Relaxed structures from a DFT study of the reaction H* + H* → H2(g) (recombinative desorption) at the two atoms of one dimer (Si-H and Si-H) on H-covered Si(001)-2×1, with one As atom just under the site

They can include metastable forms and reference structures, such as a clean host or a free molecule. Learned potentials proposed many of the starting structures, and made any amorphous part.

A slab (AsH48Si111, net moment 1 μB), relaxed in r2SCAN+rVV10 with the first 64 atoms held:
160
Lattice="15.3748 0 0 0 15.3748 0 0 0 25" pbc="T T F"
H 1.922 0.789 6
H 5.766 0.789 6
H 9.609 0.789 6
H 13.453 0.789 6
H 1.922 3.055 6
H 5.766 3.055 6
H 9.609 3.055 6
H 13.453 3.055 6
H 1.922 4.633 6
H 5.766 4.633 6
H 9.609 4.633 6
H 13.453 4.633 6
H 1.922 6.899 6
H 5.766 6.899 6
H 9.609 6.899 6
H 13.453 6.899 6
H 1.922 8.476 6
H 5.766 8.476 6
H 9.609 8.476 6
H 13.453 8.476 6
H 1.922 10.742 6
H 5.766 10.742 6
H 9.609 10.742 6
H 13.453 10.742 6
H 1.922 12.32 6
H 5.766 12.32 6
H 9.609 12.32 6
H 13.453 12.32 6
H 1.922 14.586 6
H 5.766 14.586 6
H 9.609 14.586 6
H 13.453 14.586 6
Si 1.922 1.922 6.968
Si 5.766 1.922 6.968
Si 9.609 1.922 6.968
Si 13.453 1.922 6.968
Si 1.922 5.766 6.968
Si 5.766 5.766 6.968
Si 9.609 5.766 6.968
Si 13.453 5.766 6.968
Si 1.922 9.609 6.968
Si 5.766 9.609 6.968
Si 9.609 9.609 6.968
Si 13.453 9.609 6.968
Si 1.922 13.453 6.968
Si 5.766 13.453 6.968
Si 9.609 13.453 6.968
Si 13.453 13.453 6.968
Si 0 1.922 8.327
Si 3.844 1.922 8.327
Si 7.687 1.922 8.327
Si 11.531 1.922 8.327
Si 0 5.766 8.327
Si 3.844 5.766 8.327
Si 7.687 5.766 8.327
Si 11.531 5.766 8.327
Si 0 9.609 8.327
Si 3.844 9.609 8.327
Si 7.687 9.609 8.327
Si 11.531 9.609 8.327
Si 0 13.453 8.327
Si 3.844 13.453 8.327
Si 7.687 13.453 8.327
Si 11.531 13.453 8.327
Si 3.879 0 9.683
Si 7.658 0 9.685
Si 11.565 -0.001 9.684
Si 15.344 -0.001 9.681
Si 3.872 3.842 9.678
Si 7.659 3.845 9.681
Si 11.56 3.848 9.689
Si 15.342 3.844 9.683
Si 3.871 7.689 9.68
Si 7.659 7.686 9.681
Si 11.56 7.683 9.689
Si 15.341 7.688 9.682
Si 3.881 11.531 9.682
Si 7.659 11.531 9.685
Si 11.566 11.532 9.684
Si 15.345 11.532 9.682
Si 1.924 -0.001 10.955
Si 1.922 3.84 10.957
Si 9.602 3.838 10.972
Si 1.921 7.69 10.957
Si 9.602 7.693 10.972
Si 1.926 11.532 10.955
Si 9.613 11.537 10.961
Si 9.613 15.369 10.961
Si 5.765 3.83 11.107
Si 13.454 3.844 11.123
Si 5.765 7.699 11.108
Si 13.454 7.688 11.123
Si 5.769 11.536 11.124
Si 13.458 11.536 11.122
Si 5.768 15.37 11.124
Si 13.457 15.37 11.122
Si 1.925 1.919 12.271
Si 9.619 1.915 12.271
Si 1.924 5.765 12.267
Si 9.651 5.766 12.282
Si 1.926 9.612 12.271
Si 9.619 9.617 12.272
Si 1.925 13.453 12.272
Si 9.612 13.453 12.279
Si 5.701 5.763 12.447
Si 5.77 1.919 12.522
Si 13.46 1.918 12.519
Si 13.462 5.767 12.517
Si 5.77 9.611 12.523
Si 13.46 9.614 12.519
Si 5.772 13.452 12.528
Si 13.454 13.454 12.527
Si 0.113 1.919 13.764
Si 3.739 1.919 13.762
Si 7.807 1.905 13.756
Si 11.432 1.913 13.76
Si 0.114 5.765 13.764
Si 3.731 5.765 13.768
As 7.792 5.766 13.798
Si 11.449 5.767 13.798
Si 0.114 9.611 13.764
Si 3.739 9.612 13.763
Si 7.807 9.626 13.757
Si 11.432 9.619 13.761
Si 0.112 13.453 13.764
Si 3.739 13.452 13.764
Si 7.799 13.452 13.77
Si 11.426 13.453 13.771
Si 0.722 -0.001 14.984
Si 8.415 -0.001 14.983
Si 10.818 0.001 14.984
Si 0.721 3.842 14.982
Si 3.13 3.839 14.982
Si 8.482 3.756 14.997
Si 10.856 3.821 14.991
Si 0.722 7.688 14.982
Si 3.131 7.692 14.982
Si 10.859 7.712 14.993
Si 8.486 7.775 14.997
Si 0.722 11.531 14.984
Si 3.13 11.532 14.984
Si 8.414 11.531 14.984
Si 10.816 11.529 14.984
Si 3.13 15.373 14.984
H 7.872 3.916 16.347
H 7.877 7.62 16.349
H 0.188 0 16.379
H 3.667 0.002 16.377
H 7.872 0.011 16.374
H 11.358 0.009 16.376
H 0.19 3.844 16.377
H 3.669 3.846 16.375
H 11.387 3.829 16.386
H 0.191 7.686 16.377
H 3.669 7.685 16.375
H 11.393 7.703 16.387
H 0.188 11.529 16.379
H 3.667 11.53 16.378
H 7.868 11.52 16.374
H 11.356 11.523 16.376
